Relaxed crystal structures

Ga5As3Te2Se (Pmm2), relaxed in r2SCAN+rVV10:
{"group": "Pmm2", "cell": {"a": 4.046, "b": 11.994, "c": 5.735}, "sites": [["Ga", "1a", 0, 0, 0], ["Ga", "2g", 0, 0.3401, 0.0244], ["Ga", "2h", 0.5, 0.1609, 0.498], ["As", "1c", 0.5, 0, 0.7557], ["As", "2g", 0, 0.166, 0.253], ["Se", "1b", 0, 0.5, 0.2666], ["Te", "2h", 0.5, 0.3491, 0.7286]]}

Ga5As3Se3 (Pmm2), relaxed in r2SCAN+rVV10:
{"group": "Pmm2", "cell": {"a": 3.932, "b": 11.768, "c": 5.62}, "sites": [["Ga", "1a", 0, 0, 0], ["Ga", "2g", 0, 0.3419, 0.0079], ["Ga", "2h", 0.5, 0.1695, 0.5033], ["As", "1c", 0.5, 0, 0.2541], ["As", "2g", 0, 0.1718, 0.7573], ["Se", "1b", 0, 0.5, 0.7553], ["Se", "2h", 0.5, 0.3454, 0.2768]]}

Ga5As3Se3 (Pmm2), relaxed in r2SCAN:
{"group": "Pmm2", "cell": {"a": 3.951, "b": 11.829, "c": 5.658}, "sites": [["Ga", "1a", 0, 0, 0], ["Ga", "2g", 0, 0.3409, 0.0079], ["Ga", "2h", 0.5, 0.1687, 0.5033], ["As", "1c", 0.5, 0, 0.2534], ["As", "2g", 0, 0.1713, 0.7564], ["Se", "1b", 0, 0.5, 0.7612], ["Se", "2h", 0.5, 0.3432, 0.2747]]}
